Relaxed structures from a DFT study of these cases:
- Mo in place of one Pt atom 1.0 Å below the Si-terminated PtSi(011) surface; axes b < a < c
- Mo in place of one Pt atom 4.0 Å below the Si-terminated PtSi(011) surface; axes b < a < c

They can include metastable forms, forms that only their symmetry keeps from distorting, and reference structures, such as a clean host or a free molecule. Many lattices were held, and may come from another functional. Learned potentials proposed many of the starting structures, and made any amorphous part.

A slab (1 Mo, 31 Pt and 32 Si atoms), relaxed in rev-vdW-DF2 with the first 20 atoms held:
64
Lattice="8.9815 0 0 -1.863 8.7861 0 0 0 24.9" pbc="T T F"
Si 0.197 2.176 5.5
Si 5.962 3.749 5.5
Si 3.756 6.569 5.5
Si 0.54 8.143 5.5
Pt 2.426 1.629 6.359
Pt 6.959 1.682 6.359
Pt 5.985 6.022 6.359
Pt 1.537 6.075 6.359
Pt -0.69 4.241 6.709
Pt 3.758 4.189 6.709
Pt -1.664 8.582 6.709
Pt 2.869 8.634 6.709
Si 4.755 2.121 7.567
Si 1.539 3.695 7.567
Si -0.667 6.514 7.567
Si 5.098 8.088 7.567
Si 1.659 0.991 8.597
Si 7.425 2.565 8.597
Si 5.218 5.384 8.597
Si 2.002 6.958 8.597
Pt 3.86 0.463 9.513
Pt 8.393 0.518 9.505
Pt 2.978 4.913 9.525
Pt 7.417 4.864 9.515
Pt 5.197 3.04 9.798
Pt 0.727 3.072 9.783
Pt -0.235 7.434 9.793
Pt 4.288 7.469 9.807
Si 6.166 0.956 10.649
Si 2.973 2.559 10.633
Si 0.747 5.348 10.625
Si 6.531 6.962 10.651
Si -0.165 1.395 11.74
Si 6.614 4.253 11.735
Si 3.432 5.836 11.749
Si 1.195 8.626 11.734
Pt -0.152 3.691 12.572
Pt 4.416 3.773 12.618
Pt -1.021 8.145 12.623
Pt 3.419 8.124 12.631
Pt 2.139 1.917 12.795
Pt 6.63 1.864 12.839
Pt 1.201 6.269 12.803
Pt 5.73 6.358 12.849
Si 4.363 1.438 13.707
Si 2.113 4.168 13.702
Si -1.02 5.807 13.724
Si 5.698 8.602 13.893
Si 7.948 3.104 14.871
Si 4.753 4.741 14.911
Si 2.517 7.499 14.898
Si 1.1 0.259 14.97
Pt 5.64 2.603 15.522
Pt 1.245 2.622 15.573
Pt 0.281 6.913 15.59
Pt 4.753 7.039 15.678
Pt 3.403 0.79 15.805
Pt 2.516 5.177 15.818
Pt 7.022 5.201 15.835
Mo 7.921 0.848 16.081
Si 5.633 0.321 16.671
Si 3.469 3.081 16.712
Si 0.271 4.637 16.738
Si 7.053 7.517 16.683

A slab (1 Mo, 31 Pt and 32 Si atoms), relaxed in rev-vdW-DF2 with the first 20 atoms held:
64
Lattice="8.9815 0 0 -1.863 8.7861 0 0 0 24.9" pbc="T T F"
Si 0.197 2.176 5.5
Si 5.962 3.749 5.5
Si 3.756 6.569 5.5
Si 0.54 8.143 5.5
Pt 2.426 1.629 6.359
Pt 6.959 1.682 6.359
Pt 5.985 6.022 6.359
Pt 1.537 6.075 6.359
Pt -0.69 4.241 6.709
Pt 3.758 4.189 6.709
Pt -1.664 8.582 6.709
Pt 2.869 8.634 6.709
Si 4.755 2.121 7.567
Si 1.539 3.695 7.567
Si -0.667 6.514 7.567
Si 5.098 8.088 7.567
Si 1.659 0.991 8.597
Si 7.425 2.565 8.597
Si 5.218 5.384 8.597
Si 2.002 6.958 8.597
Pt 3.855 0.446 9.515
Pt 8.367 0.511 9.468
Pt 2.967 4.928 9.497
Pt 7.438 4.85 9.483
Pt 0.739 3.056 9.793
Pt 5.199 3.065 9.79
Pt -0.265 7.423 9.79
Pt 4.327 7.444 9.889
Si 6.157 0.97 10.619
Si 2.981 2.56 10.642
Si 0.75 5.349 10.613
Si 6.553 6.91 10.738
Si -0.207 1.466 11.689
Si 3.39 5.872 11.726
Si 1.133 8.652 11.721
Si 6.564 4.384 11.758
Pt -0.135 3.736 12.537
Pt 4.283 3.765 12.59
Pt -1.112 8.225 12.612
Pt 3.325 8.182 12.643
Pt 2.111 1.92 12.834
Pt 6.594 1.985 12.776
Pt 1.155 6.305 12.787
Mo 5.579 6.337 12.945
Si -1.073 5.873 13.595
Si 4.379 1.497 13.711
Si 2.046 4.199 13.712
Si 5.602 8.643 13.704
Si 7.9 3.189 14.846
Si 1.143 0.409 14.902
Si 4.691 4.792 14.87
Si 2.504 7.603 14.912
Pt 1.189 2.741 15.619
Pt 5.629 2.657 15.607
Pt 0.223 7.058 15.567
Pt 6.951 5.319 15.674
Pt 4.737 7.133 15.73
Pt 3.383 0.927 15.796
Pt 7.87 0.899 15.79
Pt 2.443 5.285 15.788
Si 3.444 3.226 16.743
Si 0.164 4.788 16.696
Si 7.01 7.579 16.701
Si 5.614 0.397 16.76
